Relaxed crystal structures

Cu16Hg7RhSi8Te24S8 (Cm), relaxed in r2SCAN+rVV10:
{"group": "Cm", "cell": {"a": 16.806, "b": 16.84, "c": 13.956, "beta": 126.06}, "sites": [["Cu", "4b", 0, 0.1079, 0], ["Cu", "4b", 0.0052, 0.1133, 0.5051], ["Cu", "4b", 0.0056, 0.3883, 0.0076], ["Cu", "4b", 0.0137, 0.3894, 0.515], ["Cu", "4b", 0.2524, 0.3662, 0.0017], ["Cu", "4b", 0.2531, 0.3629, 0.5165], ["Cu", "4b", 0.2544, 0.138, 0.0084], ["Cu", "4b", 0.2549, 0.1399, 0.5059], ["Hg", "2a", 0.2536, 0, 0.7629], ["Hg", "2a", 0.2601, 0, 0.2732], ["Hg", "2a", 0.7565, 0, 0.2714], ["Hg", "4b", 0.0078, 0.2494, 0.2678], ["Hg", "4b", 0.0075, 0.2498, 0.7704], ["Rh", "2a", 0.7851, 0, 0.8069], ["Si", "2a", 0.0015, 0, 0.2792], ["Si", "2a", 0.0023, 0, 0.7728], ["Si", "2a", 0.4982, 0, 0.7768], ["Si", "2a", 0.5012, 0, 0.2796], ["Si", "4b", 0.2511, 0.2544, 0.7802], ["Si", "4b", 0.2518, 0.25, 0.2798], ["Te", "2a", 0.1887, 0, 0.4134], ["Te", "2a", 0.1888, 0, 0.9104], ["Te", "2a", 0.685, 0, 0.894], ["Te", "2a", 0.6878, 0, 0.4125], ["Te", "4b", 0.1872, 0.1356, 0.1325], ["Te", "4b", 0.19, 0.1411, 0.6325], ["Te", "4b", 0.1913, 0.3641, 0.1328], ["Te", "4b", 0.2013, 0.3794, 0.6563], ["Te", "4b", 0.4385, 0.2503, 0.9124], ["Te", "4b", 0.439, 0.3856, 0.6299], ["Te", "4b", 0.4395, 0.3874, 0.1321], ["Te", "4b", 0.4397, 0.1131, 0.133], ["Te", "4b", 0.4396, 0.1138, 0.6321], ["Te", "4b", 0.4403, 0.2473, 0.4119], ["S", "2a", 0.4558, 0, 0.8954], ["S", "2a", 0.458, 0, 0.398], ["S", "2a", 0.9495, 0, 0.8819], ["S", "2a", 0.957, 0, 0.396], ["S", "4b", 0.2069, 0.2503, 0.8974], ["S", "4b", 0.2073, 0.2531, 0.3977]]}

Cu15Hg8ReSi8Te24S8 (P1), relaxed in r2SCAN+rVV10:
{"group": "P1", "cell": {"a": 11.99, "b": 11.925, "c": 13.994, "alpha": 114.37, "beta": 114.51, "gamma": 90.43}, "sites": [["Re", "1a", 0.3754, 0.0982, 0.4747], ["Cu", "1a", 0.1092, 0.3971, 0.5058], ["Cu", "1a", 0.3906, 0.1128, 0.9986], ["Cu", "1a", 0.1158, 0.3924, 1.0032], ["Cu", "1a", 0.3889, 0.611, 0.4991], ["Cu", "1a", 0.1109, 0.8883, 0.4967], ["Cu", "1a", 0.3879, 0.6133, 1.0009], ["Cu", "1a", 0.1145, 0.8907, 1.0005], ["Cu", "1a", 0.8914, 0.1132, 0.4994], ["Cu", "1a", 0.6116, 0.3845, 0.4988], ["Cu", "1a", 0.8898, 0.1146, 0.999], ["Cu", "1a", 0.6131, 0.3897, 0.9987], ["Cu", "1a", 0.8904, 0.6139, 0.5034], ["Cu", "1a", 0.6264, 0.8872, 0.5098], ["Cu", "1a", 0.8902, 0.6134, 1], ["Cu", "1a", 0.6108, 0.8866, 0.9925], ["Hg", "1a", 0.2572, 0.2531, 0.2641], ["Hg", "1a", 0.2575, 0.247, 0.7629], ["Hg", "1a", 0.2509, 0.7624, 0.2684], ["Hg", "1a", 0.2522, 0.7532, 0.7617], ["Hg", "1a", 0.7521, 0.2538, 0.258], ["Hg", "1a", 0.7496, 0.2597, 0.7596], ["Hg", "1a", 0.7496, 0.7491, 0.2578], ["Hg", "1a", 0.7568, 0.7558, 0.7638], ["Si", "1a", 0.4975, 0.4987, 0.2721], ["Si", "1a", 0.4945, 0.4943, 0.771], ["Si", "1a", 0.5034, 0.9978, 0.2697], ["Si", "1a", 0.499, 0.9997, 0.769], ["Si", "1a", 0.9968, 0.4968, 0.2722], ["Si", "1a", 0.9977, 0.4971, 0.7728], ["Si", "1a", 0.993, 0.9968, 0.2697], ["Si", "1a", 0.9985, 0.9999, 0.7736], ["Te", "1a", 0.18, 0.1928, 0.4066], ["Te", "1a", 0.3256, 0.0495, 0.1264], ["Te", "1a", 0.0518, 0.3233, 0.1284], ["Te", "1a", 0.1851, 0.1856, 0.9078], ["Te", "1a", 0.3206, 0.0501, 0.6136], ["Te", "1a", 0.0523, 0.3231, 0.63], ["Te", "1a", 0.1838, 0.6827, 0.4059], ["Te", "1a", 0.323, 0.5568, 0.1317], ["Te", "1a", 0.0476, 0.8249, 0.1252], ["Te", "1a", 0.1835, 0.6849, 0.9041], ["Te", "1a", 0.3225, 0.5497, 0.6265], ["Te", "1a", 0.0503, 0.8256, 0.627], ["Te", "1a", 0.6883, 0.1853, 0.4031], ["Te", "1a", 0.8205, 0.0488, 0.1227], ["Te", "1a", 0.548, 0.3246, 0.1248], ["Te", "1a", 0.6853, 0.1854, 0.903], ["Te", "1a", 0.8266, 0.0544, 0.6294], ["Te", "1a", 0.5346, 0.3095, 0.6142], ["Te", "1a", 0.6873, 0.6824, 0.4034], ["Te", "1a", 0.8242, 0.5484, 0.1253], ["Te", "1a", 0.5501, 0.8218, 0.1215], ["Te", "1a", 0.6838, 0.6804, 0.9008], ["Te", "1a", 0.8208, 0.5471, 0.6269], ["Te", "1a", 0.5499, 0.8207, 0.6265], ["S", "1a", 0.4551, 0.4537, 0.3895], ["S", "1a", 0.4516, 0.4539, 0.8904], ["S", "1a", 0.4677, 0.9459, 0.3928], ["S", "1a", 0.4512, 0.9533, 0.8841], ["S", "1a", 0.95, 0.4537, 0.3887], ["S", "1a", 0.9546, 0.4536, 0.8906], ["S", "1a", 0.95, 0.9508, 0.3863], ["S", "1a", 0.9537, 0.9536, 0.8894]]}

Cu16Hg7ReSi8Te24S8 (Cm), relaxed in r2SCAN+rVV10:
{"group": "Cm", "cell": {"a": 16.78, "b": 16.831, "c": 13.987, "beta": 125.86}, "sites": [["Cu", "4b", 0, 0.11, 0], ["Cu", "4b", 0.0051, 0.113, 0.5039], ["Cu", "4b", 0.0054, 0.3884, 0.0041], ["Cu", "4b", 0.0098, 0.3894, 0.5085], ["Cu", "4b", 0.2525, 0.3635, 0.5093], ["Cu", "4b", 0.254, 0.1378, 0.0047], ["Cu", "4b", 0.2539, 0.365, 0.0011], ["Cu", "4b", 0.2552, 0.1397, 0.5042], ["Hg", "2a", 0.2583, 0, 0.2689], ["Hg", "2a", 0.2576, 0, 0.7636], ["Hg", "2a", 0.7587, 0, 0.2667], ["Hg", "4b", 0.0091, 0.2501, 0.7682], ["Hg", "4b", 0.009, 0.2507, 0.2669], ["Re", "2a", 0.7816, 0, 0.7903], ["Si", "2a", 0.0014, 0, 0.7713], ["Si", "2a", 0.0025, 0, 0.2779], ["Si", "2a", 0.5006, 0, 0.2749], ["Si", "2a", 0.5023, 0, 0.7751], ["Si", "4b", 0.2507, 0.2543, 0.7765], ["Si", "4b", 0.2516, 0.25, 0.2763], ["Te", "2a", 0.1882, 0, 0.9067], ["Te", "2a", 0.1895, 0, 0.4113], ["Te", "2a", 0.6872, 0, 0.4056], ["Te", "2a", 0.6922, 0, 0.8942], ["Te", "4b", 0.1872, 0.1358, 0.1293], ["Te", "4b", 0.19, 0.1404, 0.6302], ["Te", "4b", 0.1908, 0.3637, 0.1294], ["Te", "4b", 0.1981, 0.38, 0.6469], ["Te", "4b", 0.4378, 0.2502, 0.9082], ["Te", "4b", 0.4385, 0.3857, 0.6285], ["Te", "4b", 0.4392, 0.1134, 0.1292], ["Te", "4b", 0.4402, 0.1137, 0.63], ["Te", "4b", 0.4399, 0.248, 0.4091], ["Te", "4b", 0.4406, 0.3865, 0.1325], ["S", "2a", 0.4569, 0, 0.3927], ["S", "2a", 0.458, 0, 0.8924], ["S", "2a", 0.9492, 0, 0.8848], ["S", "2a", 0.9577, 0, 0.3946], ["S", "4b", 0.2073, 0.2505, 0.8947], ["S", "4b", 0.2077, 0.2524, 0.3948]]}

AgCu16Hg8Si7Te24S8 (Cm), relaxed in r2SCAN+rVV10:
{"group": "Cm", "cell": {"a": 16.857, "b": 16.847, "c": 14.131, "beta": 126.04}, "sites": [["Ag", "2a", 0, 0, 0], ["Cu", "4b", 0.0062, 0.3874, 0.2184], ["Cu", "4b", 0.007, 0.1132, 0.715], ["Cu", "4b", 0.0067, 0.1156, 0.2294], ["Cu", "4b", 0.0088, 0.3906, 0.7217], ["Cu", "4b", 0.2525, 0.3607, 0.2151], ["Cu", "4b", 0.2571, 0.3602, 0.7177], ["Cu", "4b", 0.258, 0.1371, 0.7192], ["Cu", "4b", 0.258, 0.1381, 0.2169], ["Hg", "2a", 0.2533, 0, 0.4761], ["Hg", "2a", 0.26, 0, 0.9867], ["Hg", "2a", 0.7579, 0, 0.4825], ["Hg", "2a", 0.7753, 0, 0.9955], ["Hg", "4b", 0.0111, 0.2518, 0.488], ["Hg", "4b", 0.4959, 0.2572, 0.9673], ["Si", "2a", 0.0016, 0, 0.4891], ["Si", "2a", 0.5004, 0, 0.4893], ["Si", "2a", 0.5036, 0, 0.9929], ["Si", "4b", 0.2512, 0.2503, 0.9887], ["Si", "4b", 0.2523, 0.2497, 0.4905], ["Te", "2a", 0.1891, 0, 0.6208], ["Te", "2a", 0.1993, 0, 0.1277], ["Te", "2a", 0.6873, 0, 0.6215], ["Te", "2a", 0.689, 0, 0.1212], ["Te", "4b", 0.1917, 0.1375, 0.343], ["Te", "4b", 0.1918, 0.3634, 0.3454], ["Te", "4b", 0.1929, 0.1359, 0.8444], ["Te", "4b", 0.1944, 0.3662, 0.8472], ["Te", "4b", 0.4376, 0.3899, 0.8311], ["Te", "4b", 0.4389, 0.2502, 0.1201], ["Te", "4b", 0.4392, 0.3833, 0.3503], ["Te", "4b", 0.44, 0.2476, 0.6251], ["Te", "4b", 0.4432, 0.1128, 0.8466], ["Te", "4b", 0.4432, 0.1147, 0.3461], ["S", "2a", 0.4557, 0, 0.6051], ["S", "2a", 0.4588, 0, 0.1081], ["S", "2a", 0.9582, 0, 0.1355], ["S", "2a", 0.9583, 0, 0.6054], ["S", "4b", 0.2049, 0.2492, 0.1026], ["S", "4b", 0.2076, 0.2484, 0.6066]]}

Cu16Hg7ReSi8Te24S8 (Cm), relaxed in r2SCAN:
{"group": "Cm", "cell": {"a": 16.895, "b": 16.985, "c": 14.041, "beta": 125.98}, "sites": [["Cu", "4b", 0, 0.1105, 0], ["Cu", "4b", 0.0041, 0.1117, 0.5047], ["Cu", "4b", 0.0052, 0.3872, 0.0061], ["Cu", "4b", 0.0097, 0.3899, 0.5097], ["Cu", "4b", 0.2553, 0.1396, 0.0052], ["Cu", "4b", 0.2558, 0.1377, 0.5044], ["Cu", "4b", 0.2559, 0.3643, 0.508], ["Cu", "4b", 0.2571, 0.3632, 0.0002], ["Hg", "2a", 0.2536, 0, 0.2421], ["Hg", "2a", 0.2564, 0, 0.7479], ["Hg", "2a", 0.7551, 0, 0.2437], ["Hg", "4b", 0.0027, 0.2499, 0.7421], ["Hg", "4b", 0.0045, 0.2497, 0.2455], ["Re", "2a", 0.7323, 0, 0.7208], ["Si", "2a", 0.0091, 0, 0.2332], ["Si", "2a", 0.0095, 0, 0.7346], ["Si", "2a", 0.5077, 0, 0.2311], ["Si", "2a", 0.51, 0, 0.7386], ["Si", "4b", 0.2581, 0.2498, 0.2319], ["Si", "4b", 0.2588, 0.2525, 0.7321], ["Te", "2a", 0.3211, 0, 0.0985], ["Te", "2a", 0.3239, 0, 0.6019], ["Te", "2a", 0.8204, 0, 0.6147], ["Te", "2a", 0.823, 0, 0.1014], ["Te", "4b", 0.07, 0.1134, 0.8791], ["Te", "4b", 0.0702, 0.248, 0.0998], ["Te", "4b", 0.0695, 0.3875, 0.3774], ["Te", "4b", 0.0706, 0.1126, 0.3797], ["Te", "4b", 0.0715, 0.3859, 0.8809], ["Te", "4b", 0.0721, 0.2499, 0.6005], ["Te", "4b", 0.3107, 0.3766, 0.8599], ["Te", "4b", 0.3186, 0.3632, 0.3788], ["Te", "4b", 0.32, 0.1396, 0.8784], ["Te", "4b", 0.3223, 0.1363, 0.3794], ["S", "2a", 0.0523, 0, 0.1157], ["S", "2a", 0.0517, 0, 0.6164], ["S", "2a", 0.5528, 0, 0.1157], ["S", "2a", 0.563, 0, 0.6264], ["S", "4b", 0.3024, 0.25, 0.6148], ["S", "4b", 0.3028, 0.252, 0.1151]]}

Cu16Hg8AuSi7Te24S8 (P1), relaxed in r2SCAN+rVV10:
{"group": "P1", "cell": {"a": 11.921, "b": 11.899, "c": 14.134, "alpha": 114.58, "beta": 114.69, "gamma": 89.93}, "sites": [["Cu", "1a", 0.3902, 0.1135, 0.4997], ["Cu", "1a", 0.1109, 0.3926, 0.5], ["Cu", "1a", 0.3951, 0.1199, 1.0028], ["Cu", "1a", 0.1168, 0.3978, 1.0031], ["Cu", "1a", 0.3891, 0.6262, 0.5168], ["Cu", "1a", 0.1164, 0.8944, 0.5033], ["Cu", "1a", 0.3939, 0.6209, 1.0003], ["Cu", "1a", 0.1172, 0.9007, 1.0067], ["Cu", "1a", 0.8908, 0.1192, 0.5027], ["Cu", "1a", 0.6211, 0.3936, 0.5146], ["Cu", "1a", 0.8978, 0.1192, 1.0061], ["Cu", "1a", 0.6196, 0.3966, 0.9996], ["Cu", "1a", 0.8922, 0.6199, 0.5001], ["Cu", "1a", 0.6168, 0.8937, 0.4994], ["Cu", "1a", 0.8938, 0.6216, 1.0036], ["Cu", "1a", 0.6188, 0.8963, 1.0041], ["Hg", "1a", 0.2709, 0.2737, 0.2804], ["Hg", "1a", 0.2557, 0.2582, 0.7664], ["Hg", "1a", 0.2507, 0.7381, 0.2516], ["Hg", "1a", 0.2561, 0.7633, 0.7735], ["Hg", "1a", 0.7368, 0.2535, 0.252], ["Hg", "1a", 0.7599, 0.258, 0.7711], ["Hg", "1a", 0.7564, 0.7584, 0.273], ["Hg", "1a", 0.7519, 0.7544, 0.762], ["Au", "1a", 0.4896, 0.488, 0.2806], ["Si", "1a", 0.4997, 0.5024, 0.7736], ["Si", "1a", 0.4989, 1.0022, 0.2734], ["Si", "1a", 0.5003, 1.0031, 0.7761], ["Si", "1a", 0.9996, 0.5015, 0.2734], ["Si", "1a", 1.0002, 0.5025, 0.776], ["Si", "1a", 1.0007, 1.0033, 0.2774], ["Si", "1a", 0.998, 1.0004, 0.7733], ["Te", "1a", 0.1864, 0.1891, 0.4071], ["Te", "1a", 0.327, 0.0623, 0.1322], ["Te", "1a", 0.059, 0.3293, 0.1321], ["Te", "1a", 0.1847, 0.1876, 0.9053], ["Te", "1a", 0.3264, 0.0556, 0.63], ["Te", "1a", 0.0526, 0.3288, 0.6301], ["Te", "1a", 0.187, 0.6897, 0.4047], ["Te", "1a", 0.3284, 0.5474, 0.1168], ["Te", "1a", 0.0546, 0.8314, 0.1313], ["Te", "1a", 0.1865, 0.6921, 0.9117], ["Te", "1a", 0.3201, 0.5567, 0.6354], ["Te", "1a", 0.0546, 0.828, 0.6299], ["Te", "1a", 0.6862, 0.1906, 0.4046], ["Te", "1a", 0.8286, 0.0568, 0.131], ["Te", "1a", 0.5464, 0.3307, 0.1156], ["Te", "1a", 0.6902, 0.1889, 0.9103], ["Te", "1a", 0.8251, 0.056, 0.6289], ["Te", "1a", 0.5534, 0.3235, 0.6341], ["Te", "1a", 0.691, 0.6928, 0.4096], ["Te", "1a", 0.828, 0.5593, 0.1298], ["Te", "1a", 0.5562, 0.8301, 0.13], ["Te", "1a", 0.6872, 0.69, 0.906], ["Te", "1a", 0.8285, 0.5559, 0.6291], ["Te", "1a", 0.5532, 0.8312, 0.6292], ["S", "1a", 0.4549, 0.4607, 0.4216], ["S", "1a", 0.4564, 0.4587, 0.8893], ["S", "1a", 0.4534, 0.9542, 0.3868], ["S", "1a", 0.4567, 0.9575, 0.892], ["S", "1a", 0.9518, 0.4561, 0.387], ["S", "1a", 0.9542, 0.4587, 0.8917], ["S", "1a", 0.9555, 0.9585, 0.3924], ["S", "1a", 0.9541, 0.9564, 0.8898]]}

Cu16Hg7OsSi8Te24S8 (Cm), relaxed in r2SCAN+rVV10:
{"group": "Cm", "cell": {"a": 16.82, "b": 16.788, "c": 13.978, "beta": 126.04}, "sites": [["Cu", "4b", 0, 0.1074, 0], ["Cu", "4b", 0.0082, 0.1138, 0.5059], ["Cu", "4b", 0.0083, 0.3885, 0.0087], ["Cu", "4b", 0.0169, 0.3899, 0.5161], ["Cu", "4b", 0.2564, 0.3637, 0.5167], ["Cu", "4b", 0.2556, 0.3657, 0.0035], ["Cu", "4b", 0.2571, 0.1379, 0.0096], ["Cu", "4b", 0.2589, 0.1398, 0.5075], ["Hg", "2a", 0.2595, 0, 0.7641], ["Hg", "2a", 0.2633, 0, 0.274], ["Hg", "2a", 0.7616, 0, 0.2718], ["Hg", "4b", 0.0109, 0.25, 0.7712], ["Hg", "4b", 0.0136, 0.25, 0.2709], ["Os", "2a", 0.7911, 0, 0.8065], ["Si", "2a", 0.0052, 0, 0.2804], ["Si", "2a", 0.0079, 0, 0.7732], ["Si", "2a", 0.5039, 0, 0.2795], ["Si", "2a", 0.5039, 0, 0.7792], ["Si", "4b", 0.2542, 0.2556, 0.7813], ["Si", "4b", 0.2546, 0.2496, 0.2797], ["Te", "2a", 0.1922, 0, 0.4145], ["Te", "2a", 0.194, 0, 0.9101], ["Te", "2a", 0.6903, 0, 0.4107], ["Te", "2a", 0.6917, 0, 0.8949], ["Te", "4b", 0.1882, 0.1351, 0.1316], ["Te", "4b", 0.1927, 0.1423, 0.6325], ["Te", "4b", 0.1938, 0.3639, 0.1331], ["Te", "4b", 0.2046, 0.3835, 0.6563], ["Te", "4b", 0.4411, 0.2503, 0.9123], ["Te", "4b", 0.4423, 0.1136, 0.1335], ["Te", "4b", 0.442, 0.3855, 0.6304], ["Te", "4b", 0.4425, 0.3866, 0.1342], ["Te", "4b", 0.4432, 0.1135, 0.6331], ["Te", "4b", 0.4431, 0.2468, 0.4118], ["S", "2a", 0.459, 0, 0.8958], ["S", "2a", 0.4604, 0, 0.3974], ["S", "2a", 0.9521, 0, 0.881], ["S", "2a", 0.9608, 0, 0.3973], ["S", "4b", 0.21, 0.2504, 0.8983], ["S", "4b", 0.2116, 0.2531, 0.3991]]}

Cu16Hg7IrSi8Te24S8 (Cm), relaxed in r2SCAN+rVV10:
{"group": "Cm", "cell": {"a": 16.802, "b": 16.844, "c": 13.958, "beta": 126.06}, "sites": [["Cu", "4b", 0, 0.1075, 0], ["Cu", "4b", 0.006, 0.1134, 0.5057], ["Cu", "4b", 0.0068, 0.3883, 0.0087], ["Cu", "4b", 0.0146, 0.3893, 0.516], ["Cu", "4b", 0.2533, 0.3663, 0.0026], ["Cu", "4b", 0.2543, 0.3628, 0.5171], ["Cu", "4b", 0.2554, 0.1379, 0.0096], ["Cu", "4b", 0.2558, 0.1398, 0.5067], ["Hg", "2a", 0.255, 0, 0.7641], ["Hg", "2a", 0.2612, 0, 0.2742], ["Hg", "2a", 0.7576, 0, 0.2724], ["Hg", "4b", 0.0088, 0.2493, 0.2684], ["Hg", "4b", 0.0086, 0.2499, 0.7715], ["Ir", "2a", 0.7841, 0, 0.8021], ["Si", "2a", 0.0025, 0, 0.2802], ["Si", "2a", 0.0031, 0, 0.7731], ["Si", "2a", 0.4999, 0, 0.7778], ["Si", "2a", 0.5022, 0, 0.2806], ["Si", "4b", 0.2523, 0.2537, 0.7817], ["Si", "4b", 0.2526, 0.2498, 0.2803], ["Te", "2a", 0.1898, 0, 0.4144], ["Te", "2a", 0.1897, 0, 0.9113], ["Te", "2a", 0.6874, 0, 0.8935], ["Te", "2a", 0.6889, 0, 0.4136], ["Te", "4b", 0.1876, 0.1354, 0.1329], ["Te", "4b", 0.191, 0.141, 0.6334], ["Te", "4b", 0.1925, 0.3641, 0.1338], ["Te", "4b", 0.2023, 0.3787, 0.6569], ["Te", "4b", 0.4396, 0.2503, 0.9136], ["Te", "4b", 0.44, 0.3855, 0.6306], ["Te", "4b", 0.4405, 0.3874, 0.1332], ["Te", "4b", 0.4407, 0.1131, 0.1339], ["Te", "4b", 0.4407, 0.1139, 0.6331], ["Te", "4b", 0.4413, 0.2472, 0.4125], ["S", "2a", 0.4574, 0, 0.8964], ["S", "2a", 0.4592, 0, 0.3991], ["S", "2a", 0.9478, 0, 0.8804], ["S", "2a", 0.958, 0, 0.397], ["S", "4b", 0.2079, 0.2503, 0.8988], ["S", "4b", 0.2084, 0.253, 0.3985]]}

Cu16Hg7RuSi8Te24S8 (Cm), relaxed in r2SCAN+rVV10:
{"group": "Cm", "cell": {"a": 16.823, "b": 16.783, "c": 13.972, "beta": 126.05}, "sites": [["Cu", "4b", 0, 0.1075, 0], ["Cu", "4b", 0.0071, 0.1137, 0.5055], ["Cu", "4b", 0.0071, 0.3885, 0.0082], ["Cu", "4b", 0.0163, 0.39, 0.5161], ["Cu", "4b", 0.2543, 0.3658, 0.0027], ["Cu", "4b", 0.2551, 0.3639, 0.517], ["Cu", "4b", 0.2558, 0.1381, 0.0089], ["Cu", "4b", 0.2572, 0.14, 0.5068], ["Hg", "2a", 0.256, 0, 0.7628], ["Hg", "2a", 0.2618, 0, 0.2738], ["Hg", "2a", 0.7597, 0, 0.2713], ["Hg", "4b", 0.0088, 0.2499, 0.7703], ["Hg", "4b", 0.0112, 0.2498, 0.2697], ["Ru", "2a", 0.7896, 0, 0.8106], ["Si", "2a", 0.0035, 0, 0.2796], ["Si", "2a", 0.0056, 0, 0.7731], ["Si", "2a", 0.5005, 0, 0.7779], ["Si", "2a", 0.5024, 0, 0.2791], ["Si", "4b", 0.2534, 0.2497, 0.2799], ["Si", "4b", 0.2529, 0.2562, 0.7809], ["Te", "2a", 0.1904, 0, 0.414], ["Te", "2a", 0.1917, 0, 0.9098], ["Te", "2a", 0.6871, 0, 0.8948], ["Te", "2a", 0.6888, 0, 0.4104], ["Te", "4b", 0.1877, 0.1353, 0.1319], ["Te", "4b", 0.1915, 0.1427, 0.6322], ["Te", "4b", 0.1926, 0.3639, 0.1328], ["Te", "4b", 0.2038, 0.3842, 0.6571], ["Te", "4b", 0.4398, 0.2504, 0.9121], ["Te", "4b", 0.4408, 0.1134, 0.1328], ["Te", "4b", 0.4414, 0.1136, 0.6321], ["Te", "4b", 0.4407, 0.3857, 0.6297], ["Te", "4b", 0.441, 0.3869, 0.1328], ["Te", "4b", 0.4419, 0.2468, 0.4118], ["S", "2a", 0.4564, 0, 0.8949], ["S", "2a", 0.459, 0, 0.397], ["S", "2a", 0.9513, 0, 0.8811], ["S", "2a", 0.9592, 0, 0.3966], ["S", "4b", 0.2082, 0.2505, 0.8974], ["S", "4b", 0.2097, 0.2533, 0.3985]]}
